Relaxed point defects in ZnMg3InGa7Te16 (P-4)

Each is one defect in a periodic cell, named by the atoms that it adds and removes. Nearby atoms may have rearranged, and its site needn't be the most stable one. Unless it was free, the lattice is the bulk crystal's, which may come from another functional.

In in place of one Mg atom (Ga28In5Mg11Te64Zn4, charge +1), relaxed in r2SCAN:
112
Lattice="8.7553 8.7553 -11.9466 8.7553 -8.7553 -11.9466 -8.7553 8.7553 -11.9466" pbc="T T T"
Te 8.86 6.567 -31.6
In 8.764 8.744 -29.874
Te 6.465 4.438 -28.254
Te 11.041 4.323 -28.239
Te 6.569 8.654 -28.149
Ga 6.557 10.933 -26.832
Te 4.281 2.072 -25.511
Te 13.048 2.098 -25.489
Te 8.696 6.544 -25.453
Te 4.477 6.679 -25.517
Te 4.285 10.838 -25.494
Te 8.804 2.213 -25.447
In 4.379 4.376 -23.901
Ga 8.779 4.384 -23.93
Ga 4.367 8.781 -23.861
Mg 4.38 13.127 -23.891
Te 10.975 -0.062 -22.352
Te 2.212 -0.057 -22.341
Te 6.545 0.057 -22.335
Te 15.285 0.058 -22.341
Te 6.672 4.265 -22.268
Te 2.081 4.481 -22.27
Te 10.838 4.474 -22.302
Te 2.208 8.689 -22.332
Te 6.54 8.803 -22.346
Te 2.097 13.221 -22.303
Ga 10.938 2.198 -20.965
Ga 2.191 2.173 -20.915
Ga 6.565 6.577 -20.916
Ga 2.172 10.965 -20.946
Te 8.871 -2.191 -19.653
Te -0.117 10.943 -19.653
Te 13.084 -2.281 -19.555
Te -0.102 2.194 -19.645
Te 8.668 2.194 -19.64
Te 13.183 2.284 -19.553
Te 0.088 6.558 -19.639
Te 8.858 6.559 -19.647
Te 4.332 -2.283 -19.546
Te 4.438 2.279 -19.534
Te 4.319 6.471 -19.535
Te 4.423 11.033 -19.547
Mg 4.381 -0.014 -17.899
In 8.744 -0.01 -17.93
Mg 13.134 -0.001 -17.925
Mg 0.001 4.376 -17.912
Ga 4.379 4.376 -17.903
Mg 8.763 4.375 -17.915
Ga 13.132 4.375 -17.925
In 0.01 8.764 -17.93
Mg 4.376 8.762 -17.901
Mg 0.011 13.133 -17.937
Ga 4.376 13.13 -17.926
Te 11.042 -4.449 -16.304
Te 6.469 -4.333 -16.299
Te 2.286 4.321 -16.284
Te 11.048 4.319 -16.284
Te -2.291 4.428 -16.29
Te 6.475 4.429 -16.29
Te 6.577 -0.119 -16.186
Te 2.18 0.121 -16.19
Te 10.941 0.106 -16.199
Te -2.186 8.639 -16.195
Te 6.575 8.624 -16.19
Te 2.179 8.868 -16.189
Ga 2.21 -2.174 -14.899
Ga 10.928 -2.193 -14.929
Ga 6.551 2.172 -14.886
Ga -6.557 6.573 -14.884
Ga 2.207 6.58 -14.884
Ga -2.175 10.941 -14.93
Ga 6.545 10.922 -14.902
Te 8.816 -6.549 -13.509
Te 8.708 -2.218 -13.494
Te 4.465 -2.103 -13.543
Te 4.29 2.1 -13.545
Te 0.057 2.219 -13.492
Te 8.817 2.221 -13.504
Te -0.056 6.531 -13.5
Te 8.701 6.534 -13.489
Te -4.285 6.666 -13.546
Te 4.47 6.652 -13.544
Mg 4.38 -4.381 -11.95
Ga 8.729 -4.391 -11.982
Ga 4.375 0.002 -11.962
Zn 8.75 0.014 -11.953
Zn 0.003 8.741 -11.954
Ga 4.38 8.751 -11.96
Zn 0.014 0.003 -11.948
Ga 0.004 4.38 -11.943
Mg 4.38 4.375 -11.946
Ga 8.753 4.372 -11.943
Ga -4.37 8.723 -11.912
Zn 8.739 8.75 -11.946
Te 2.224 -0.065 -10.396
Te 6.534 0.056 -10.407
Te -2.095 4.28 -10.354
Te 6.66 4.275 -10.351
Te 2.098 4.472 -10.354
Te 6.671 -4.483 -10.349
Ga 6.573 -2.203 -9.019
Ga 2.175 2.204 -9.019
Ga -2.173 6.539 -9
Ga 6.579 6.545 -9.017
Te -0.106 2.184 -7.711
Te 4.329 -2.291 -7.607
Te 4.426 2.274 -7.61
In -0.009 0.01 -5.982
Mg 4.379 -0.007 -5.978
Mg -0.009 4.371 -5.994
Ga 4.376 4.374 -6.002
Te 2.187 0.095 -4.258

Ga in place of one Mg atom (Ga29In4Mg11Te64Zn4, charge +1), relaxed in r2SCAN:
112
Lattice="8.7553 8.7553 -11.9466 8.7553 -8.7553 -11.9466 -8.7553 8.7553 -11.9466" pbc="T T T"
Te 8.864 6.576 -31.607
Te 6.468 4.458 -28.268
Te 11.04 4.327 -28.24
Te 6.569 8.652 -28.154
Ga 6.568 2.225 -26.863
Ga 2.188 6.529 -26.863
Ga 15.304 2.172 -26.846
Ga 6.554 10.925 -26.829
Te 13.052 2.108 -25.485
Te 8.803 2.22 -25.453
Te 8.687 6.551 -25.457
Te 4.284 10.804 -25.489
Te 4.289 2.2 -25.437
Te 4.469 6.555 -25.439
Ga 4.385 0.017 -23.852
Zn 17.5 0 -23.89
Ga 4.377 4.377 -23.899
Ga 8.736 4.386 -23.94
Ga 4.367 8.738 -23.854
Ga 0.001 13.129 -23.889
Te 10.973 -0.057 -22.355
Te 6.551 4.282 -22.35
Te 2.202 4.471 -22.352
Te 2.219 -0.053 -22.336
Te 6.549 0.067 -22.33
Te 15.287 0.064 -22.343
Te 10.802 4.476 -22.304
Te 2.204 8.684 -22.328
Te 6.533 8.802 -22.341
Te 2.103 13.219 -22.307
Ga 10.927 2.203 -20.967
Ga 2.225 2.188 -20.932
Ga 6.53 6.565 -20.931
Ga 2.173 10.963 -20.947
Te 8.872 -2.188 -19.654
Te -0.074 2.216 -19.663
Te 8.83 6.54 -19.663
Te -0.116 10.944 -19.653
Te 13.083 -2.275 -19.563
Te 8.661 2.196 -19.636
Te 13.175 2.291 -19.56
Te 0.094 6.561 -19.634
Te 4.331 -2.28 -19.544
Te 4.453 2.278 -19.522
Te 4.302 6.475 -19.521
Te 4.422 11.033 -19.544
In 0.012 0.003 -17.938
Mg 4.386 -0.015 -17.892
In 8.755 -0.011 -17.922
Mg 13.135 0.002 -17.93
Mg 0.001 4.38 -17.908
Ga 4.379 4.377 -17.896
Mg 8.761 4.375 -17.909
In -0.001 8.769 -17.92
Mg 4.374 8.766 -17.892
In 8.742 8.755 -17.938
Mg 0.015 13.14 -17.945
Ga 4.377 13.132 -17.925
Te 11.042 -4.463 -16.319
Te 6.472 -4.33 -16.301
Te 2.285 4.32 -16.277
Te 11.051 4.327 -16.281
Te -2.294 4.423 -16.285
Te 6.475 4.431 -16.281
Te 6.585 -0.119 -16.18
Te 2.179 0.122 -16.19
Te 10.959 0.082 -16.183
Te 6.577 8.628 -16.186
Te -2.204 8.669 -16.178
Te 2.173 8.87 -16.184
Ga 2.207 -2.172 -14.896
Ga 6.554 2.172 -14.882
Ga -6.555 6.583 -14.882
Ga 2.203 6.582 -14.881
Te 8.824 -6.55 -13.514
Te 8.712 -2.218 -13.502
Te 4.462 -2.107 -13.54
Te 4.291 2.099 -13.543
Te 0.052 2.218 -13.487
Te 8.82 2.222 -13.503
Te -0.062 6.534 -13.501
Te 8.705 6.538 -13.485
Te -4.284 6.707 -13.541
Te 4.468 6.657 -13.543
Ga 8.772 -4.385 -11.993
Ga 4.373 -0.001 -11.961
Zn 8.753 0.012 -11.955
Mg -4.376 4.376 -11.963
Zn 0.001 8.746 -11.957
Ga 4.381 8.757 -11.961
Mg 4.379 -4.378 -11.931
Zn 0.009 0.002 -11.944
Ga 0 4.383 -11.942
Mg 4.38 4.377 -11.947
Te 6.708 -4.478 -10.354
Te 2.222 -0.067 -10.394
Te 6.536 0.055 -10.41
Te -2.102 4.288 -10.359
Te 6.661 4.281 -10.353
Te 2.096 4.471 -10.355
Ga 6.583 -2.203 -9.019
Ga 2.174 2.203 -9.021
Ga -2.175 6.545 -9
Ga 6.581 6.551 -9.02
Te -0.11 2.178 -7.717
Te 4.334 -2.292 -7.613
Te 4.427 2.274 -7.617
Ga 4.378 -4.378 -5.979
Mg 4.379 -0.005 -5.983
Mg -0.011 4.368 -6.002
Ga 4.377 4.377 -6.012
Te 2.187 0.099 -4.264

Ga in place of one Zn atom (Ga29In4Mg12Te64Zn3, charge +1), relaxed in r2SCAN:
112
Lattice="8.7553 8.7553 -11.9466 8.7553 -8.7553 -11.9466 -8.7553 8.7553 -11.9466" pbc="T T T"
Te 8.882 6.569 -31.576
Mg 4.377 8.758 -29.836
Te 11.047 4.328 -28.231
Te 6.471 4.436 -28.239
Te 6.571 8.632 -28.125
Ga 6.56 2.176 -26.846
Ga 2.21 6.588 -26.828
Ga 6.552 10.926 -26.828
Te 4.288 2.112 -25.498
Te 13.049 2.112 -25.489
Te 4.467 6.657 -25.481
Te 4.286 10.85 -25.492
Te 8.811 2.223 -25.442
Te 8.7 6.538 -25.439
Mg 4.395 4.381 -23.888
Ga 8.752 4.382 -23.892
Zn -0.001 8.757 -23.883
Ga 4.381 8.759 -23.896
Mg 4.385 13.115 -23.892
Ga -0.008 4.408 -23.847
Ga 0.006 13.104 -23.848
Te 2.203 -0.054 -22.345
Te 10.988 -0.065 -22.341
Te 6.52 0.064 -22.344
Te 15.304 0.053 -22.348
Te 6.663 4.278 -22.291
Te 2.105 4.471 -22.295
Te 10.85 4.471 -22.302
Te 2.221 8.698 -22.341
Te 6.534 8.816 -22.342
Te 2.106 13.228 -22.286
Ga 10.925 2.21 -20.961
Ga 6.582 6.551 -20.961
Ga 2.151 2.239 -20.914
Ga 2.177 10.953 -20.942
Ga -2.149 15.273 -20.915
Te 8.866 -2.181 -19.654
Te 8.645 2.181 -19.656
Te 8.866 6.562 -19.655
Te -0.125 2.189 -19.629
Te 0.103 6.566 -19.643
Te -0.105 10.945 -19.644
Te 4.348 -2.274 -19.538
Te 13.098 -2.269 -19.547
Te 4.415 2.269 -19.548
Te 13.165 2.276 -19.538
Te 4.335 6.47 -19.548
Te 4.432 11.036 -19.546
In -0.001 0.002 -17.898
Mg 4.382 -0.004 -17.889
In 8.755 0.002 -17.928
Ga -4.373 4.384 -17.923
Mg -0.004 4.388 -17.916
Ga 4.369 4.383 -17.923
Mg 8.756 4.372 -17.945
Mg 4.369 8.75 -17.915
Mg -4.367 8.76 -17.913
In -0.002 8.757 -17.926
Ga -4.368 13.128 -17.924
Mg 0.008 13.123 -17.918
Ga 4.371 13.127 -17.924
Te 11.039 -4.413 -16.3
Te 6.48 -4.331 -16.294
Te 2.286 4.317 -16.286
Te 11.032 4.33 -16.287
Te -2.292 4.425 -16.287
Te 6.476 4.409 -16.304
Te 6.583 -0.122 -16.184
Te 2.186 0.119 -16.182
Te 10.929 0.117 -16.186
Te -2.181 8.639 -16.19
Te 6.578 8.618 -16.203
Te 2.18 8.867 -16.195
Ga 2.204 -2.17 -14.88
Ga 6.547 2.166 -14.885
Ga -6.518 6.603 -14.926
Ga 2.195 6.58 -14.897
Ga 6.519 10.908 -14.931
Te 4.47 6.645 -13.553
Te 8.807 -6.54 -13.494
Te 8.695 -2.231 -13.496
Te 4.472 -2.094 -13.546
Te 4.294 2.099 -13.533
Te 0.058 2.219 -13.495
Te 8.818 2.232 -13.5
Te -0.054 6.535 -13.493
Te 8.707 6.544 -13.49
Te -4.289 6.645 -13.543
Ga 4.35 8.75 -11.995
Ga -4.353 8.762 -11.994
Zn -0.001 8.757 -11.958
Mg 4.373 -4.36 -11.946
Zn -0.001 0.001 -11.944
Ga 4.372 -0.003 -11.949
Ga 0.004 4.375 -11.946
Mg 4.363 4.373 -11.942
Te 2.219 -0.063 -10.392
Te 6.532 0.056 -10.396
Te -2.094 4.281 -10.353
Te 6.647 -4.476 -10.336
Te 6.649 4.28 -10.344
Te 2.092 4.476 -10.346
Ga 6.576 -2.197 -8.995
Ga 2.172 2.204 -9.015
Ga -2.168 6.546 -9.015
Te -0.111 2.194 -7.709
Te 4.323 -2.28 -7.598
Te 4.421 2.284 -7.603
In -0.001 0.001 -6.007
Mg 0.006 4.381 -5.998
Te 2.177 0.133 -4.26
Ga -0.001 0.002 -0.008

Mg in place of one Ga atom (Ga27In4Mg13Te64Zn4, charge -1), relaxed in r2SCAN:
112
Lattice="8.7553 8.7553 -11.9466 8.7553 -8.7553 -11.9466 -8.7553 8.7553 -11.9466" pbc="T T T"
Te 8.852 6.567 -31.584
Mg 4.386 8.757 -29.852
Te 11.046 4.329 -28.24
Te 6.473 4.423 -28.243
Te 6.577 8.641 -28.134
Ga 6.553 2.173 -26.826
Ga 15.303 2.167 -26.842
Ga 2.204 6.583 -26.825
Ga 6.558 10.932 -26.831
Te 4.299 2.105 -25.469
Te 13.045 2.102 -25.487
Te 4.461 6.652 -25.472
Te 4.291 10.857 -25.492
Te 8.811 2.227 -25.431
Te 8.713 6.541 -25.445
Zn 8.741 0.007 -23.878
Ga 0.014 4.367 -23.883
Mg 4.379 4.378 -23.858
Ga 8.743 4.39 -23.883
Zn 0.013 8.751 -23.878
Ga 4.385 8.765 -23.891
Ga 0.01 13.123 -23.902
Te 2.189 -0.094 -22.372
Te 15.283 0.054 -22.357
Te 6.565 8.848 -22.375
Te 10.971 -0.047 -22.341
Te 6.53 0.065 -22.342
Te 6.665 4.323 -22.282
Te 2.092 4.431 -22.283
Te 10.854 4.472 -22.305
Te 2.223 8.687 -22.34
Te 2.098 13.225 -22.295
Ga 10.923 2.212 -20.95
Ga 2.18 10.953 -20.961
Ga 2.197 2.144 -20.947
Ga 6.561 6.612 -20.948
Te -0.106 2.184 -19.651
Te 8.864 6.574 -19.651
Te -0.104 10.944 -19.65
Te 8.859 -2.187 -19.649
Te 4.425 2.188 -19.623
Te 8.649 2.202 -19.644
Te 0.106 6.557 -19.643
Te 4.333 6.566 -19.624
Te 4.339 -2.284 -19.537
Te 13.091 -2.28 -19.544
Te 13.173 2.284 -19.542
Te 4.418 11.036 -19.538
In 0.006 0.015 -17.924
Mg 4.39 0.017 -17.933
In 8.742 0.008 -17.931
Ga -4.377 4.379 -17.916
Mg 0.022 4.366 -17.905
Mg 4.381 4.377 -17.921
Mg 8.743 4.389 -17.905
Mg 4.371 8.734 -17.931
In 8.751 8.744 -17.924
Mg -4.381 8.752 -17.906
In 0.013 8.752 -17.931
Mg 0.008 13.127 -17.929
Te 11.042 -4.425 -16.291
Te 6.467 -4.334 -16.299
Te 11.048 4.335 -16.298
Te -2.288 4.419 -16.305
Te 6.581 -0.116 -16.188
Te 2.193 0.115 -16.197
Te 10.937 0.104 -16.204
Te 2.191 4.322 -16.215
Te 6.57 4.43 -16.219
Te -2.18 8.649 -16.2
Te 6.567 8.637 -16.192
Te 2.177 8.867 -16.191
Ga 2.211 -2.167 -14.895
Ga 6.613 2.195 -14.899
Ga -6.557 6.579 -14.882
Ga 2.145 6.559 -14.897
Te 4.33 2.096 -13.558
Te 4.43 6.662 -13.559
Te 8.802 -6.539 -13.499
Te 8.703 -2.224 -13.482
Te 4.469 -2.101 -13.54
Te 0.063 2.223 -13.498
Te 8.847 2.188 -13.467
Te 8.696 6.534 -13.494
Te -0.087 6.569 -13.464
Te -4.288 6.654 -13.545
Zn 0.005 0.014 -11.966
Ga 4.387 0.013 -11.965
Ga -0.009 4.388 -11.956
Mg 4.38 4.378 -11.979
Ga 4.366 8.745 -11.964
Zn 8.749 8.744 -11.963
Mg 4.382 -4.378 -11.946
Mg -4.376 4.377 -11.945
Ga -4.387 8.746 -11.944
Te 6.661 -4.476 -10.352
Te 2.225 -0.055 -10.409
Te 6.537 0.045 -10.396
Te 6.656 4.287 -10.368
Te 2.101 4.466 -10.371
Te -2.096 4.282 -10.347
Ga 6.586 -2.212 -9.003
Ga 2.175 2.207 -9.019
Ga 6.58 6.549 -9.019
Ga -2.179 6.556 -9.014
Te -0.094 2.19 -7.691
Te 4.337 -2.283 -7.595
Te 4.42 2.28 -7.597
Ga -4.377 4.376 -5.989
Mg 0 4.384 -5.982
Ga 4.378 4.378 -5.977
Te 2.181 0.112 -4.244

One Zn vacancy (Ga28In4Mg12Te64Zn3, charge -2), relaxed in r2SCAN:
111
Lattice="8.7553 8.7553 -11.9466 8.7553 -8.7553 -11.9466 -8.7553 8.7553 -11.9466" pbc="T T T"
Te 8.807 6.568 -31.629
Te 11.024 4.341 -28.263
Te 6.47 4.41 -28.244
Te 6.577 8.643 -28.162
Ga 6.543 2.171 -26.817
Ga 2.196 6.575 -26.841
Ga 6.552 10.925 -26.849
Ga 2.157 15.281 -26.759
Te 4.312 2.071 -25.455
Te 13.038 2.09 -25.468
Te 4.466 6.657 -25.495
Te 4.301 10.857 -25.48
Te 8.81 2.221 -25.434
Te 8.705 6.534 -25.436
Zn 8.755 0 -23.877
Mg 4.357 4.369 -23.897
Ga 8.759 4.375 -23.877
Mg 13.142 4.358 -23.884
Ga 4.371 8.75 -23.898
Ga 4.361 -0.02 -23.815
Ga 13.148 0.021 -23.813
Te 2.219 -0.034 -22.392
Te 15.294 0.033 -22.396
Te 10.936 -0.065 -22.327
Te 6.573 0.061 -22.329
Te 6.649 4.29 -22.299
Te 2.092 4.482 -22.314
Te 10.857 4.479 -22.286
Te 2.216 8.69 -22.342
Te 6.535 8.813 -22.342
Te 2.076 13.215 -22.328
Ga 2.232 2.161 -21.036
Ga 10.934 2.198 -20.957
Ga 2.173 10.971 -20.98
Ga 6.579 6.552 -20.943
Te -0.056 2.19 -19.684
Te 4.299 -2.272 -19.586
Te 8.844 -2.206 -19.62
Te 8.665 2.206 -19.621
Te 13.208 2.272 -19.585
Te 0.101 6.571 -19.644
Te 8.852 6.574 -19.619
Te -0.101 10.943 -19.646
Te 13.064 -2.312 -19.534
Te 4.442 2.313 -19.533
Te 4.346 6.489 -19.516
Te 4.401 11.044 -19.536
In -0.001 0.001 -17.97
Mg 0.019 4.356 -17.951
Mg -0.018 13.156 -17.95
Mg 8.746 -4.39 -17.884
Ga 13.103 -4.378 -17.897
Ga 4.379 -4.346 -17.936
Mg 4.369 0.011 -17.944
In 8.753 0 -17.92
Mg 13.142 -0.011 -17.943
Ga 13.133 4.347 -17.937
Ga 4.406 4.379 -17.898
Mg 8.767 4.389 -17.885
Mg -4.395 8.734 -17.883
In 0 8.758 -17.921
Mg 4.4 8.776 -17.879
Te 6.447 -4.311 -16.296
Te 2.285 4.342 -16.297
Te 11.067 4.304 -16.296
Te -2.269 4.411 -16.318
Te 6.483 4.465 -16.251
Te 11.027 -4.468 -16.247
Te 6.554 -0.106 -16.21
Te 2.179 0.109 -16.217
Te 10.955 0.103 -16.213
Te -2.18 8.642 -16.188
Te 6.57 8.689 -16.156
Te 2.181 8.866 -16.19
Ga 2.202 -2.17 -14.903
Ga 6.557 2.18 -14.895
Ga 2.21 6.583 -14.871
Ga 6.599 -6.529 -14.808
Te 8.701 -2.189 -13.505
Te 4.453 -2.101 -13.532
Te 4.287 2.101 -13.549
Te 0.048 2.222 -13.488
Te 8.806 2.189 -13.503
Te -0.058 6.535 -13.49
Te -4.284 6.665 -13.521
Te 4.44 6.685 -13.508
Te 8.781 -6.549 -13.434
Te 8.729 6.549 -13.442
Ga 8.776 -4.4 -12.019
Ga 4.383 0.008 -11.952
Zn 8.755 0 -11.967
Ga 8.734 4.404 -12.021
Zn 0 0 -11.943
Mg -4.385 4.397 -11.938
Ga -0.005 4.383 -11.929
Mg 4.4 4.387 -11.949
Te 6.68 -4.459 -10.379
Te 2.22 -0.062 -10.393
Te 6.539 0.066 -10.397
Te 6.665 4.272 -10.367
Te 2.107 4.463 -10.353
Te -2.102 4.273 -10.338
Ga 6.52 6.596 -9.089
Ga 6.583 -2.214 -9.033
Ga 2.175 2.202 -8.997
Ga -2.182 6.555 -9.01
Te -0.098 2.182 -7.673
Te 4.352 -2.289 -7.593
Te 4.408 2.268 -7.569
In 0.001 0 -5.926
Te 2.191 0.063 -4.213

Zn in place of one Ga atom (Ga27In4Mg12Te64Zn5, charge -1), relaxed in r2SCAN:
112
Lattice="8.7553 8.7553 -11.9466 8.7553 -8.7553 -11.9466 -8.7553 8.7553 -11.9466" pbc="T T T"
Te 8.854 6.568 -31.584
Mg 4.385 8.759 -29.853
Te 11.045 4.328 -28.24
Te 6.472 4.424 -28.244
Te 6.577 8.641 -28.138
Ga 6.554 2.173 -26.829
Ga 15.305 2.169 -26.843
Ga 2.204 6.586 -26.829
Ga 6.557 10.932 -26.832
Te 4.299 2.108 -25.473
Te 13.047 2.102 -25.486
Te 4.461 6.655 -25.477
Te 4.293 10.858 -25.488
Te 8.812 2.226 -25.437
Te 8.709 6.539 -25.441
Ga 4.37 0 -23.887
Ga 0.016 4.373 -23.882
Mg 4.38 4.381 -23.861
Ga 8.741 4.386 -23.882
Zn 0.007 8.76 -23.893
Ga 4.382 8.763 -23.89
Te 2.205 -0.067 -22.351
Te 15.284 0.057 -22.35
Te 6.547 8.823 -22.355
Te 10.973 -0.05 -22.344
Te 6.535 0.066 -22.343
Te 6.662 4.302 -22.281
Te 2.095 4.454 -22.284
Te 10.853 4.471 -22.305
Te 2.218 8.688 -22.341
Te 2.094 13.225 -22.299
Ga 10.924 2.21 -20.951
Ga 2.176 10.954 -20.961
Ga 2.21 2.182 -20.922
Ga 6.544 6.577 -20.923
Te -0.108 2.192 -19.653
Te 8.863 6.569 -19.654
Te 8.858 -2.184 -19.647
Te 8.651 2.201 -19.644
Te 4.42 2.274 -19.554
Te 4.335 6.48 -19.552
Te 0.102 6.56 -19.641
Te -0.104 10.943 -19.647
Te 4.34 -2.278 -19.538
Te 13.092 -2.278 -19.543
Te 13.174 2.284 -19.542
Te 4.414 11.03 -19.539
In 0.006 0.019 -17.928
Mg 4.389 0.037 -17.935
In 8.737 0.01 -17.928
Ga -4.377 4.38 -17.917
Mg 0.039 4.367 -17.903
Zn 4.379 4.377 -17.923
Mg 8.722 4.391 -17.905
Mg 4.369 8.714 -17.932
In 8.748 8.742 -17.927
Mg -4.381 8.753 -17.905
In 0.016 8.752 -17.926
Mg 0.007 13.128 -17.929
Ga 4.377 13.131 -17.935
Te 11.041 -4.424 -16.292
Te 6.466 -4.332 -16.3
Te 2.277 4.327 -16.287
Te 11.041 4.337 -16.299
Te -2.284 4.421 -16.302
Te 6.481 4.428 -16.292
Te 6.573 -0.114 -16.186
Te 2.189 0.113 -16.199
Te 10.936 0.108 -16.205
Te -2.18 8.647 -16.199
Te 6.568 8.64 -16.194
Te 2.183 8.866 -16.188
Ga 2.207 -2.168 -14.896
Ga 6.576 2.214 -14.922
Ga 2.181 6.542 -14.919
Ga -6.557 6.583 -14.884
Te 4.307 2.1 -13.558
Te 4.451 6.659 -13.559
Te 8.804 -6.537 -13.497
Te 8.703 -2.222 -13.488
Te 4.466 -2.098 -13.54
Te 0.062 2.219 -13.497
Te 8.822 2.206 -13.488
Te 8.696 6.54 -13.493
Te -0.062 6.552 -13.484
Te -4.292 6.66 -13.54
Zn -0.003 0.008 -11.951
Ga 4.383 0.017 -11.965
Ga -0.004 4.386 -11.957
Mg 4.38 4.379 -11.975
Ga 8.76 4.372 -11.958
Ga 4.371 8.743 -11.966
Mg 4.381 -4.376 -11.947
Mg -4.376 4.38 -11.944
Zn -0.008 8.755 -11.946
Zn 8.756 8.752 -11.949
Te 6.66 -4.47 -10.355
Te 2.224 -0.056 -10.403
Te 6.536 0.05 -10.401
Te -2.095 4.284 -10.351
Te 6.656 4.288 -10.363
Te 2.1 4.468 -10.366
Ga 6.585 -2.206 -9.005
Ga 2.173 2.207 -9.017
Ga -2.178 6.556 -9.014
Ga 6.582 6.551 -9.016
Te -0.097 2.192 -7.69
Te 4.336 -2.28 -7.596
Te 4.419 2.281 -7.597
Mg -0.001 4.385 -5.982
Ga 4.378 4.379 -5.977
Te 2.179 0.115 -4.247

Zn in place of one In atom (Ga28In3Mg12Te64Zn5, charge -1), relaxed in r2SCAN:
112
Lattice="8.7553 8.7553 -11.9466 8.7553 -8.7553 -11.9466 -8.7553 8.7553 -11.9466" pbc="T T T"
Ga 6.633 6.57 -32.842
Te 8.846 6.682 -31.499
Ga 4.384 4.394 -29.871
Mg 8.772 4.439 -29.907
Ga 13.114 4.385 -29.867
Zn 8.752 8.754 -29.867
Mg 4.433 8.74 -29.824
Te 11.036 4.321 -28.228
Te 6.48 4.42 -28.249
Te 6.678 8.658 -28.236
Ga 6.569 10.875 -26.893
Ga 6.553 2.176 -26.843
Ga 15.307 2.178 -26.83
Ga 2.209 6.581 -26.825
Te 4.3 2.1 -25.479
Te 13.047 2.1 -25.482
Te 8.689 6.538 -25.456
Te 4.477 6.645 -25.492
Te 4.313 10.849 -25.503
Te 8.808 2.222 -25.439
Zn -0.001 0.002 -23.87
Ga 4.358 0 -23.888
Zn 8.754 0.001 -23.892
Ga 13.15 0.002 -23.886
Ga -0.004 4.374 -23.872
Mg 4.362 4.378 -23.879
Ga 8.753 4.395 -23.902
Ga 4.377 8.755 -23.919
Ga 0 13.137 -23.873
Mg 4.376 13.117 -23.903
Te 6.534 8.807 -22.356
Te 2.216 -0.071 -22.325
Te 10.976 -0.058 -22.345
Te 6.531 0.053 -22.347
Te 15.291 0.067 -22.327
Te 6.658 4.281 -22.3
Te 2.087 4.444 -22.282
Te 10.851 4.462 -22.306
Te 2.223 8.701 -22.348
Te 2.104 13.242 -22.293
Ga 6.574 6.55 -20.962
Ga 2.175 10.97 -20.964
Ga 2.119 2.184 -20.896
Ga 10.933 2.202 -20.95
Te 13.081 -2.279 -19.552
Te 8.86 -2.185 -19.643
Te -0.091 2.074 -19.551
Te 8.649 2.186 -19.643
Te 4.426 2.279 -19.554
Te 0.094 6.554 -19.642
Te 8.854 6.564 -19.645
Te -0.096 10.957 -19.642
Te 4.338 -2.271 -19.536
Te 13.172 2.269 -19.54
Te 4.337 6.476 -19.536
Te 4.421 11.04 -19.546
Mg -0.016 4.315 -17.96
Mg 4.318 0.016 -17.878
In 8.75 0 -17.917
Ga -4.363 4.369 -17.924
Ga 4.368 4.362 -17.925
Mg 8.749 4.374 -17.926
Mg -4.372 8.749 -17.908
In -0.002 8.756 -17.939
Mg 4.375 8.761 -17.908
Te 11.044 -4.428 -16.289
Te 6.469 -4.333 -16.303
Te 2.072 0.096 -16.291
Te 2.274 4.332 -16.298
Te 11.04 4.331 -16.3
Te -2.285 4.431 -16.287
Te 6.464 4.425 -16.293
Te 6.561 -0.107 -16.194
Te 10.943 0.103 -16.198
Te -2.177 8.637 -16.193
Te 6.571 8.644 -16.192
Te 2.176 8.872 -16.197
Ga 2.183 -2.12 -14.946
Ga 6.542 2.174 -14.881
Ga -6.551 6.578 -14.882
Ga 2.203 6.58 -14.895
Te 4.441 -2.093 -13.559
Te 8.807 -6.536 -13.487
Te 8.704 -2.225 -13.485
Te 4.275 2.111 -13.548
Te 0.067 2.218 -13.513
Te 8.805 2.225 -13.489
Te -0.05 6.535 -13.489
Te 8.705 6.538 -13.484
Te -4.289 6.656 -13.537
Te 4.458 6.657 -13.533
Mg 4.379 -4.361 -11.957
Zn -0.001 0.001 -11.974
Ga 4.372 0.002 -11.974
Ga 0.002 4.361 -11.955
Zn 8.753 0.001 -11.946
Mg 4.393 4.376 -11.934
Te 2.218 -0.055 -10.406
Te 6.526 0.051 -10.405
Te -2.097 4.29 -10.357
Te 2.096 4.471 -10.355
Te 6.647 -4.49 -10.344
Te 6.664 4.309 -10.335
Ga 6.578 -2.215 -9.018
Ga 2.179 2.205 -9.015
Ga -2.18 6.551 -9.001
Te -0.1 2.192 -7.699
Te 4.333 -2.285 -7.598
Te 4.418 2.281 -7.59
In -0.002 0.001 -5.981
Mg 0.008 4.381 -5.98
Te 2.183 0.108 -4.249
